Relaxed point defects in Al3Sb2Te2Li2Br2Na (P-4m2)

Each is one defect in a periodic cell, named by the atoms that it adds and removes. Nearby atoms may have rearranged, and its site needn't be the most stable one. Unless it was free, the lattice is the bulk crystal's, which may come from another functional.

One Br vacancy (Al30Br19Li20Na10Sb20Te20, charge +1), relaxed in r2SCAN+rVV10:
119
Lattice="12.9355 4.3118 0 4.3118 -12.9355 0 4.3118 -4.3118 -18.8982" pbc="T T T"
Al 8.623 -12.923 -18.887
Al 12.937 -12.941 -18.882
Al 17.25 -12.934 -18.885
Al 8.624 -8.626 -18.891
Al 12.934 -8.619 -18.89
Al 17.241 -8.622 -18.884
Al 8.622 -4.315 -18.894
Al 17.243 -0.01 -18.891
Sb 8.626 -15.092 -17.345
Sb 12.934 -15.098 -17.326
Sb 8.624 -10.775 -17.32
Sb 12.95 -10.777 -17.338
Sb 17.249 -10.78 -17.325
Sb 8.636 -6.471 -17.337
Sb 12.937 -6.464 -17.331
Sb 17.23 -6.458 -17.339
Sb 12.92 -2.163 -17.342
Sb 17.241 -2.158 -17.324
Al 10.769 -15.093 -15.797
Al 6.447 -10.769 -15.799
Al 10.799 -10.766 -15.797
Al 15.096 -10.779 -15.778
Al 19.416 -10.779 -15.799
Al 6.481 -6.48 -15.8
Al 10.785 -6.461 -15.78
Al 15.086 -6.465 -15.778
Al 10.777 -2.159 -15.78
Al 15.069 -2.164 -15.799
Te 10.814 -12.933 -14.24
Te 15.092 -12.938 -14.236
Te 6.464 -8.625 -14.228
Te 10.776 -8.62 -14.231
Te 15.079 -8.623 -14.238
Te 19.351 -8.625 -14.243
Te 6.514 -4.311 -14.241
Te 10.795 -4.308 -14.232
Te 15.09 -4.307 -14.229
Te 15.057 0.001 -14.239
Li 8.612 -12.156 -12.967
Li 4.319 -5.097 -12.97
Li 12.958 -12.896 -12.561
Li 12.931 -8.595 -12.556
Li 8.629 -8.473 -12.552
Li 8.661 -4.276 -12.553
Li 12.943 -4.335 -12.551
Li 12.915 -0.039 -12.561
Li 17.209 -8.66 -12.548
Li 17.237 -4.464 -12.549
Br 12.915 -10.762 -11.229
Br 17.264 -10.83 -11.208
Br 17.234 -6.562 -11.176
Br 12.929 -6.466 -11.187
Br 8.631 -6.374 -11.181
Br 12.971 -2.17 -11.227
Br 8.61 -2.109 -11.212
Br 8.596 -10.581 -11.101
Br 4.331 -6.667 -11.101
Na 15.051 -10.767 -9.481
Na 10.831 -2.159 -9.494
Na 6.405 -10.739 -9.386
Na 10.82 -10.678 -9.424
Na 6.522 -6.522 -9.398
Na 15.067 -6.498 -9.429
Na 10.79 -6.436 -9.427
Na 15.056 -2.258 -9.419
Na 19.037 -10.793 -9.14
Na 6.844 -2.16 -9.136
Br 10.781 -12.833 -7.678
Br 15.119 -8.654 -7.696
Br 10.8 -8.56 -7.659
Br 15.066 -4.376 -7.656
Br 10.751 -4.27 -7.703
Br 15.09 -0.111 -7.67
Br 10.779 -0.001 -7.746
Br 6.514 -12.89 -7.627
Br 6.465 -8.624 -7.617
Br 6.421 -4.376 -7.629
Li 8.655 -12.91 -6.262
Li 4.287 -8.628 -6.312
Li 8.643 -8.624 -6.313
Li 12.963 -8.608 -6.326
Li 17.238 -8.59 -6.297
Li 4.282 -4.345 -6.261
Li 8.634 -4.346 -6.299
Li 12.903 -4.319 -6.323
Li 8.658 0.031 -6.307
Li 12.9 -0.025 -6.307
Te 8.618 -2.154 -4.656
Te 12.939 2.156 -4.654
Te 4.307 -10.767 -4.62
Te 8.624 -10.763 -4.615
Te 12.935 -10.76 -4.641
Te 4.305 -6.489 -4.615
Te 8.629 -6.482 -4.623
Te 12.935 -6.465 -4.634
Te 4.31 -2.159 -4.647
Te 12.933 -2.165 -4.639
Al 6.464 -10.778 -3.081
Al 10.785 -10.775 -3.084
Al 6.47 -6.471 -3.086
Al 10.785 -6.469 -3.086
Al 15.085 -6.459 -3.085
Al 2.153 -2.156 -3.101
Al 6.469 -2.159 -3.101
Al 10.773 -2.158 -3.104
Al 15.081 -2.155 -3.082
Al 10.782 2.163 -3.106
Sb 6.467 -0.004 -1.551
Sb 10.774 0.004 -1.561
Sb 6.469 -8.623 -1.535
Sb 10.783 -8.621 -1.536
Sb 15.089 -8.622 -1.547
Sb 2.151 -4.306 -1.543
Sb 6.468 -4.311 -1.546
Sb 10.776 -4.309 -1.546
Sb 15.086 -4.307 -1.534
Sb 2.151 -0.006 -1.545
Al 8.624 -0.006 -0.001
Al 12.924 0.007 0.002

One Br vacancy (Al30Br19Li20Na10Sb20Te20, atomic moments summing to 0.2 μB), relaxed in r2SCAN+rVV10:
119
Lattice="12.9355 4.3118 0 4.3118 -12.9355 0 4.3118 -4.3118 -18.8982" pbc="T T T"
Sb 8.622 -15.09 -17.385
Sb 12.933 -15.085 -17.371
Sb 8.624 -10.778 -17.381
Sb 12.935 -10.781 -17.374
Sb 17.247 -10.785 -17.378
Sb 8.624 -6.468 -17.375
Sb 12.935 -6.466 -17.378
Sb 17.246 -6.47 -17.377
Sb 12.932 -2.155 -17.377
Sb 17.243 -2.16 -17.378
Al 10.772 -15.089 -15.832
Al 6.47 -10.782 -15.832
Al 10.776 -10.778 -15.827
Al 15.092 -10.78 -15.829
Al 19.407 -10.782 -15.834
Al 6.464 -6.463 -15.832
Al 10.78 -6.463 -15.83
Al 15.09 -6.472 -15.83
Al 10.779 -2.153 -15.827
Al 15.089 -2.157 -15.828
Te 10.771 -12.942 -14.267
Te 15.088 -12.933 -14.28
Te 6.464 -8.621 -14.287
Te 10.78 -8.62 -14.284
Te 15.093 -8.627 -14.281
Te 19.408 -8.633 -14.271
Te 6.459 -4.302 -14.268
Te 10.772 -4.308 -14.281
Te 15.085 -4.315 -14.284
Te 15.096 0.005 -14.268
Li 8.618 -12.888 -12.581
Li 12.931 -12.933 -12.588
Li 8.622 -8.601 -12.6
Li 12.937 -8.621 -12.593
Li 17.25 -8.636 -12.589
Li 4.312 -4.36 -12.58
Li 8.617 -4.299 -12.587
Li 12.929 -4.314 -12.593
Li 17.243 -4.335 -12.599
Li 12.935 -0.003 -12.589
Br 12.956 -10.775 -11.239
Br 17.317 -10.787 -11.233
Br 8.63 -10.744 -11.229
Br 4.309 -6.504 -11.229
Br 8.624 -6.455 -11.238
Br 12.938 -6.468 -11.238
Br 17.25 -6.481 -11.237
Br 12.916 -2.16 -11.239
Br 8.555 -2.148 -11.23
Na 2.409 -2.166 -9.661
Na 6.214 -2.149 -9.661
Na 6.469 -10.791 -9.467
Na 10.801 -10.785 -9.472
Na 15.136 -10.79 -9.493
Na 6.473 -6.464 -9.467
Na 10.782 -6.469 -9.472
Na 15.095 -6.474 -9.472
Na 10.739 -2.155 -9.488
Na 15.075 -2.157 -9.475
Br 6.485 -13.001 -7.776
Br 10.767 -12.988 -7.773
Br 6.447 -4.252 -7.777
Br 15.101 0.049 -7.776
Br 6.467 -8.627 -7.713
Br 10.784 -8.626 -7.714
Br 15.102 -8.636 -7.723
Br 10.766 -4.307 -7.721
Br 15.084 -4.314 -7.715
Br 10.778 -0.002 -7.726
Li 8.625 -12.948 -6.396
Li 4.307 -8.624 -6.367
Li 8.626 -8.624 -6.366
Li 12.946 -8.627 -6.371
Li 17.275 -8.638 -6.396
Li 4.307 -4.299 -6.397
Li 8.592 -4.298 -6.395
Li 12.923 -4.31 -6.37
Li 8.605 -0.01 -6.4
Li 12.952 0.01 -6.4
Te 4.315 -10.791 -4.696
Te 8.624 -10.788 -4.693
Te 12.934 -10.791 -4.697
Te 4.309 -6.458 -4.695
Te 8.619 -6.457 -4.694
Te 12.935 -6.469 -4.689
Te 4.311 -2.157 -4.689
Te 8.618 -2.154 -4.691
Te 12.933 -2.145 -4.696
Te 12.936 2.154 -4.691
Al 10.776 -2.153 -3.15
Al 10.779 2.153 -3.15
Al 6.468 -10.783 -3.146
Al 10.781 -10.783 -3.148
Al 6.465 -6.463 -3.146
Al 10.777 -6.464 -3.148
Al 15.093 -6.473 -3.148
Al 2.155 -2.156 -3.145
Al 6.466 -2.155 -3.144
Al 15.088 -2.154 -3.149
Sb 6.466 -8.623 -1.6
Sb 10.774 -8.623 -1.601
Sb 15.088 -8.627 -1.596
Sb 2.154 -4.311 -1.594
Sb 6.47 -4.31 -1.591
Sb 10.783 -4.309 -1.596
Sb 15.092 -4.315 -1.602
Sb 2.158 0 -1.591
Sb 6.464 0 -1.59
Sb 10.775 -0.001 -1.596
Al 4.31 -8.621 -0.044
Al 8.62 -8.622 -0.04
Al 12.931 -8.627 -0.043
Al 17.245 -8.627 -0.04
Al 4.311 -4.31 -0.04
Al 8.626 -4.311 -0.036
Al 12.938 -4.314 -0.039
Al 4.31 0.002 -0.032
Al 8.621 0.001 -0.038
Al 12.931 -0.003 -0.041
